Relaxed point defects in Ba3SeO6 (R-3)

Each is one defect in a periodic cell, named by the atoms that it adds and removes. Nearby atoms may have rearranged, and its site needn't be the most stable one. Unless it was free, the lattice is the bulk crystal's, which may come from another functional.

One O vacancy (Ba21O41Se7), relaxed in r2SCAN:
69
Lattice="6.1297 7.078 4.8678 3.0648 -8.8475 4.8678 9.1945 -1.7695 -4.8678" pbc="T T T"
O 10.113 -0.024 -2.411
O 11.067 -4.345 -1.361
O 6.281 -2.103 -1.374
O 12.342 -2.078 -1.429
O 7.496 -4.377 -1.324
Ba 9.248 -2.262 -1.128
O 10.246 2.264 -0.866
Ba 11.928 0.168 -0.284
Ba 6.326 0.08 -0.173
Ba 12.214 -10.265 0.27
Ba 9.551 -5.615 0.338
O 11.108 -7.839 0.917
Ba 6.17 -3.51 1.127
Ba 12.261 -3.275 1.118
Ba 3.272 1.584 1.091
Ba 15.2 1.689 1.218
O 13.328 -6.495 1.34
O 7.362 -6.434 1.332
O 10.451 -1.085 1.345
O 4.409 -0.978 1.279
O 13.923 -0.975 1.319
O 6.12 2.123 1.332
O 3.141 -3.25 1.356
O 9.062 -3.271 1.408
O 1.811 -1.078 1.375
O 7.891 -0.988 1.379
O 13.616 4.148 1.39
O 11.029 4.222 1.443
Ba 9.328 1.796 1.539
O 12.295 1.955 1.482
Se 6.105 -7.168 2.402
Se 3.131 -1.779 2.378
Se 9.15 -1.766 2.441
Se 15.219 -1.76 2.371
Se 12.217 -7.239 2.474
O 11.119 -5.371 2.506
Se 12.331 3.461 2.485
Se 6.14 3.587 2.457
O 7.426 -7.917 3.418
O 16.485 -2.579 3.404
O 4.443 -2.495 3.382
O 13.897 -2.544 3.398
O 9.194 -0.265 3.447
O 4.852 -7.893 3.523
O 6.128 -5.674 3.467
Ba 3.092 -5.32 3.52
O 7.832 -2.457 3.508
O 10.407 -2.502 3.505
O 15.181 -0.318 3.453
O 4.838 2.825 3.471
O 7.414 2.802 3.463
O 6.164 5.059 3.549
O 11.035 2.774 3.554
Ba 15.617 -5.23 3.74
Ba 8.895 -5.025 3.732
Ba 6.07 -0.023 3.674
Ba 12.332 -0.035 3.651
Ba 9.064 5.35 3.671
Ba 12.216 -4.063 4.523
Ba 5.997 -3.584 4.947
Ba 9.169 1.746 4.912
Ba 14.909 -2.008 5.87
Ba 9.326 -1.829 6.072
O 12.176 -1.597 6.232
O 5.987 -1.433 6.156
O 7.32 0.774 6.245
O 7.914 -4.467 6.31
O 10.484 -4.509 6.276
O 10.914 0.645 6.29

K in place of one Ba atom (Ba17KO36Se6, charge -1), loosely relaxed in r2SCAN:
60
Lattice="0 3.539 9.7356 0 10.6169 0 -9.1945 5.3085 0" pbc="T T T"
K -0.002 0.002 -0.001
Ba -6.13 10.613 0.003
Ba -6.219 7.029 1.139
Ba -0.008 7.164 1.139
Ba -2.993 12.342 1.145
O -1.416 4.028 1.389
O -4.999 4.53 1.401
O -8.932 7.404 1.372
O -2.767 7.387 1.38
O -4.474 9.306 1.386
O -8.086 9.836 1.399
O -1.946 9.815 1.389
O -5.824 12.712 1.379
O -7.514 14.648 1.369
Se -0.009 3.533 2.434
Se -3.059 8.844 2.424
Se -6.134 14.165 2.425
O -1.135 2.557 3.472
O -6.43 4.997 3.485
O -0.291 4.975 3.5
O -4.167 7.861 3.478
O -7.798 8.355 3.476
O -1.657 8.374 3.483
O -3.355 10.293 3.485
O -7.258 13.179 3.46
O -4.743 13.691 3.495
Ba -9.19 15.944 3.574
Ba -3.051 5.302 3.672
Ba -6.138 10.616 3.682
Ba -6.128 7.082 4.864
Ba -0.002 7.077 4.866
Ba -3.073 12.385 4.864
Ba -3.06 8.849 6.043
Ba -6.153 14.162 6.055
Ba -0.005 3.522 6.159
O -4.459 5.775 6.238
O -5.837 9.171 6.245
O -7.538 11.09 6.244
O -8.918 14.486 6.234
O -2.769 14.474 6.242
O -8.069 16.904 6.247
O -1.944 6.289 6.269
O -1.406 11.109 6.258
O -5.03 11.605 6.256
Se -3.065 5.302 7.306
Se -6.14 10.62 7.306
Se -9.189 15.934 7.297
O -7.254 9.646 8.337
O -1.108 9.636 8.34
O -4.727 10.158 8.347
O -4.197 14.933 8.329
O -7.778 15.44 8.334
O -1.681 4.817 8.356
O -3.373 6.753 8.354
O -6.439 12.075 8.351
O -0.257 12.068 8.354
Ba -6.206 7.121 8.586
Ba -9.192 12.302 8.591
Ba -2.976 12.437 8.589
Ba -3.068 8.853 9.724

K in place of one Ba atom (Ba17KO36Se6, charge +1), loosely relaxed in r2SCAN:
60
Lattice="0 3.539 9.7356 0 10.6169 0 -9.1945 5.3085 0" pbc="T T T"
Ba -6.291 7.129 1.314
Ba -0.004 7.17 1.291
O -4.921 4.254 1.402
O -1.326 4.304 1.416
O -2.991 7.316 1.353
O -9.161 7.42 1.362
O -4.326 9.558 1.36
O -7.878 9.679 1.449
O -6.267 12.691 1.364
O -7.53 14.961 1.409
O -1.759 9.606 1.466
Ba -2.979 12.372 1.475
Se -9.183 8.836 2.448
Se -3.059 8.829 2.427
Se -6.25 14.154 2.433
Ba -3.052 5.33 3.346
O -4.36 8.054 3.405
O -1.298 2.72 3.464
O -6.207 5.007 3.51
O -0.057 4.961 3.54
O -7.866 8.073 3.49
O -1.786 8.084 3.512
O -3.135 10.343 3.509
Ba -6.192 10.515 3.492
Ba 0 10.552 3.503
O -7.586 13.412 3.473
O -4.977 13.375 3.487
Ba -3.205 12.484 4.99
Ba -5.854 6.961 5.087
Ba -0.151 6.812 5.157
O -3.18 6.323 5.81
Ba -9.118 8.462 5.864
Ba -2.921 9.025 5.881
O -6.819 11.536 5.89
Ba -6.517 14.157 5.884
O -5.931 9.185 6.223
O -1.291 11.323 6.193
O -0.015 9.088 6.285
O -7.925 16.63 6.267
O -2.619 4.002 6.399
O -4.391 11.159 6.841
Se -6.032 10.677 7.244
Se -3.261 5.337 7.301
O -9.043 10.575 7.325
Se -0.045 10.611 7.302
O -4.989 16.025 7.325
O -7.821 9.977 7.877
O -2.504 6.621 8.173
O -1.355 9.873 8.315
O -6.305 12.117 8.293
O -0.1 12.121 8.318
O -7.981 15.224 8.4
Ba -6.659 7.244 8.712
O -5.511 9.699 8.656
Ba -2.831 12.287 8.731
Ba -9.087 12.705 8.828
O -3.249 14.948 8.773
K -0.36 3.778 9.507
Ba -5.851 14.315 9.502
Ba -3.243 8.768 9.55

One Ba vacancy (Ba20O42Se7), relaxed in r2SCAN:
69
Lattice="6.1297 7.078 4.8678 3.0648 -8.8475 4.8678 9.1945 -1.7695 -4.8678" pbc="T T T"
O 8.164 0.933 -1.517
O 11.087 -4.083 -1.342
O 12.508 -1.882 -1.328
O 10.731 1.249 -1.297
Ba 9.675 -1.538 -1.17
O 7.28 -2.922 -1.023
Ba 6.234 -0.283 -0.478
Ba 9.049 -5.245 -0.255
Ba 12.659 0.249 0.347
Ba 10.49 -9.202 0.756
Ba 15.584 2.433 1.003
O 11.478 2.925 1.039
Ba 9.14 1.708 1.146
Ba 12.077 -3.568 1.231
Ba 3.148 1.764 1.182
O 6.358 2.063 1.22
O 12.794 -8.28 1.346
O 11.157 -6.262 1.335
Ba 6.086 -3.514 1.287
O 9.421 -3.189 1.276
O 8.02 -0.975 1.341
O 13.671 4.175 1.271
O 3.14 -3.119 1.415
O 4.534 -0.944 1.358
O 10.595 -0.874 1.406
O 1.977 -0.804 1.446
O 7.436 -6.176 1.471
O 13.733 -5.924 1.567
Se 15.256 -1.589 2.283
O 13.54 -1.508 2.278
Se 6.344 3.544 2.301
Se 6.168 -6.922 2.434
Se 9.303 -1.742 2.392
O 11.515 5.155 2.374
Se 12.498 -6.921 2.478
Se 3.216 -1.603 2.462
O 13.366 1.923 2.518
Se 12.407 3.535 2.463
O 8.049 -2.575 3.349
Ba 6.202 0.147 3.291
O 4.998 2.813 3.296
O 16.076 -0.541 3.371
O 7.584 2.794 3.385
O 6.309 5.03 3.352
O 15.149 -2.878 3.536
O 10.624 -2.476 3.453
O 4.496 -2.38 3.491
O 9.212 -0.271 3.525
O 4.666 -7.86 3.603
O 7.193 -7.803 3.577
O 6.107 -5.499 3.575
O 12.203 -5.523 3.579
Ba 15.719 -5.477 3.587
Ba 9.447 -5.223 3.649
O 11.173 2.844 3.631
Ba 11.874 0.073 3.845
Ba 9.044 5.473 3.78
Ba 3.411 -5.007 3.889
Ba 6.339 -3.288 4.939
Ba 12.94 -3.522 5.042
Ba 8.87 1.665 5.175
O 6.143 1.41 5.852
O 8.179 -4.52 6.087
Ba 9.545 -1.977 6.141
O 6.905 -0.906 6.106
O 10.77 -4.537 6.183
O 12.191 -1.314 6.226
O 10.984 0.933 6.332
O 9.387 -0.481 8.263
